Relaxed point defects in Ge2HfMoTe3O2F16 (C2)

Each is one defect in a periodic cell, named by the atoms that it adds and removes. Nearby atoms may have rearranged, and its site needn't be the most stable one. Unless it was free, the lattice is the bulk crystal's, which may come from another functional.

One Te vacancy (F64Ge8Hf4Mo4O8Te11), relaxed in r2SCAN+rVV10:
99
Lattice="-8.5538 -4.9126 0 -14.7689 -14.7378 9.1243 -14.7689 4.9126 9.1243" pbc="T T T"
Hf -6.888 -2.418 1.311
Ge -2.862 -0.057 1.315
F -9.993 -5.645 2.246
F -8.315 -3.553 2.349
F -3.903 -1.1 2.256
F -11.449 -3.582 2.414
F -5.596 -3.396 2.373
F -7.092 -0.911 2.434
Te -11.221 -8.434 3.114
Mo -8.415 -5.165 3.725
O -8.829 -6.658 4.375
O -15.512 -9.689 4.491
Te -12.01 -2.128 4.496
F -9.658 -4.061 4.552
F -14.05 -4.166 4.655
O -14.742 -6.79 5.022
O -8.164 -0.099 4.976
Mo -15.187 -5.281 5.615
Te -13.446 -10.768 5.746
Te -13.597 -0.275 6.072
Te -12.266 -8.389 6.208
Te -10.806 -0.621 6.63
Te -10.889 -10.666 6.656
F -15.153 -3.592 6.94
F -12.016 -3.562 6.892
F -15.06 -13.271 7.003
F -17.785 -13.18 7.041
F -19.536 -10.91 7.029
F -16.269 -10.718 6.998
F -13.455 -5.632 7.029
F -16.034 -1.017 7.004
F -14.934 1.666 7.029
F -17.847 -3.428 7.131
F -19.484 -1.131 7.076
F -15.082 -8.296 7.242
F -17.659 -7.8 7.307
F -16.021 -5.935 7.37
Ge -20.595 -9.878 7.979
Ge -20.471 -0.03 7.996
Hf -16.487 -12.242 8.114
Ge -16.164 2.317 8.126
Hf -16.461 -2.514 8.165
Ge -16.244 -7.587 8.311
F -20.496 -6.658 8.974
F -20.487 -16.45 9.081
F -19.376 -9.318 9.069
F -21.857 -9.073 9.074
F -21.758 -3.944 9.079
F -19.258 0.469 9.131
F -21.742 0.785 9.078
F -20.897 -11.408 9.151
F -23.337 -1.874 9.178
F -20.828 -1.574 9.199
F -16.301 0.95 9.161
F -17.31 3.326 9.242
F -23.345 -16.691 9.257
F -18.834 -14.235 9.335
F -21.736 -13.812 9.265
F -23.371 -11.788 9.335
F -23.321 -6.935 9.258
F -16.348 -13.98 9.384
F -16.432 -8.933 9.389
F -17.61 -1.684 9.449
F -17.599 -11.525 9.546
F -17.308 -6.543 9.456
F -18.85 -4.521 9.468
F -16.374 -4.173 9.477
Ge -21.922 -2.666 10.233
Ge -21.887 -12.49 10.363
Hf -21.561 -7.399 10.401
Ge -17.637 -5.018 10.608
F -23.151 -3.349 11.245
F -22.164 -1.031 11.248
F -20.45 -12.65 11.318
F -22.137 -10.792 11.31
F -20.575 -2.99 11.287
F -21.917 -5.834 11.436
F -23.051 -13.14 11.457
F -24.697 -10.516 11.506
F -23.013 -8.407 11.535
F -20.294 -8.281 11.528
Te -26.177 -15.011 11.646
F -27.169 -10.989 11.583
F -26.251 -8.515 11.633
Te -27.249 -5.874 11.882
Te -24.67 -5.812 12.778
Mo -23.114 -10.062 12.911
O -23.504 -11.515 13.643
O -30.204 -14.516 13.689
F -24.339 -8.929 13.697
Te -26.415 -13.356 13.911
F -28.458 -8.829 13.919
O -29.291 -11.457 13.988
O -31.139 -9.566 13.991
Mo -29.662 -9.99 14.706
F -26.6 -8.48 16.041
F -32.28 -12.733 16.195
F -28.161 -10.473 16.185
F -30.73 -10.785 16.305
